Relaxed point defects in LaAsO4 (P21/c)

Each is one defect in a periodic cell, named by the atoms that it adds and removes. Nearby atoms may have rearranged, and its site needn't be the most stable one. Unless it was free, the lattice is the bulk crystal's, which may come from another functional.

One O vacancy (As16La16O63), relaxed in r2SCAN:
95
Lattice="-5.0101 7.2337 6.8017 5.0101 7.2337 -6.8017 -8.5439 -21.7011 -6.8147" pbc="T T T"
La -3.824 -13.352 -11.65
O -1.498 -6.442 -10.358
O -5.932 -16.916 -9.459
O -5.917 -9.639 -9.483
O 0.883 -2.466 -9.468
O -4.004 -12.397 -9.393
As -4.936 -8.388 -8.892
O -6.111 -14.446 -8.53
O -1.728 -3.58 -8.494
La -6.254 -11.949 -8.295
As -2.877 -4.776 -8.195
O -3.879 -8.786 -7.653
O -1.966 -6.078 -7.61
O -4.015 -4.406 -6.998
O 2.722 2.873 -6.98
O -4.01 -11.619 -6.935
O -6.357 -10.018 -6.748
O -8.34 -15.654 -6.121
O -8.378 -8.337 -6.069
O -1.575 -1.137 -6.119
O -6.432 -12.881 -6.006
O 0.313 1.564 -6.021
As -7.436 -16.935 -5.476
As -7.465 -9.659 -5.521
As -0.66 -2.424 -5.51
La 2.632 4.751 -5.374
La -4.115 -9.688 -5.331
La -4.109 -2.551 -5.324
O -8.625 -10.852 -5.233
O -1.804 -3.614 -5.155
O -8.583 -18.108 -5.088
O -4.254 -0.023 -5.119
O 2.472 7.228 -5.071
O -4.28 -7.287 -5.028
As -5.493 -6.009 -5.035
La -8.701 -13.344 -4.933
La -2.073 -6.117 -4.905
La -1.952 1.121 -4.911
As -5.376 -13.286 -4.754
As 1.38 1.196 -4.779
O 0.378 5.177 -4.261
O -6.424 -9.379 -4.235
O -4.474 -4.814 -4.209
O -6.384 -2.03 -4.242
O -6.607 -6.445 -3.733
O 0.304 0.806 -3.53
O 0.217 8.04 -3.532
O -8.849 -15.225 -3.316
O -8.893 -8.029 -3.311
O -2.04 -0.786 -3.325
O -8.932 -12.338 -2.676
O -4.085 -2.462 -2.685
O -2.198 -5.173 -2.619
O -2.122 2.014 -2.558
As -9.983 -8.408 -2.074
As -3.157 -1.166 -2.112
As -3.194 6.056 -2.083
La -6.638 -8.295 -2.029
La 0.117 6.141 -1.964
La -6.613 -1.102 -1.942
O -6.802 -3.583 -1.751
O -4.307 0.021 -1.777
O -11.058 -14.409 -1.689
O -4.337 -7.225 -1.723
O 0.021 3.669 -1.719
O -0.015 10.885 -1.723
La -11.221 -11.933 -1.616
La -4.494 -4.74 -1.592
La -4.438 2.504 -1.495
As -7.929 -4.773 -1.362
As -1.155 9.693 -1.362
As -1.072 2.447 -1.318
O -8.92 -8.784 -0.833
O -6.96 -6.055 -0.821
O -2.104 -1.49 -0.838
O -2.136 5.685 -0.826
O -0.203 8.422 -0.756
O -0.029 1.238 -0.71
O -2.184 2.812 -0.098
O -4.599 -2.814 0.057
O -4.523 4.371 0.126
O -11.334 -10.265 0.18
O -6.655 -1.155 0.726
O -4.715 1.538 0.775
As -5.694 -2.432 1.29
La -2.355 4.744 1.471
O -6.821 -3.631 1.665
O -2.479 7.245 1.682
As -3.689 1.193 2.055
O -9.422 -4.792 2.645
O -2.726 2.466 2.642
O -4.627 5.198 2.558
O -2.69 9.721 2.61
O -7.084 -0.787 3.511
La -4.829 6.13 4.852
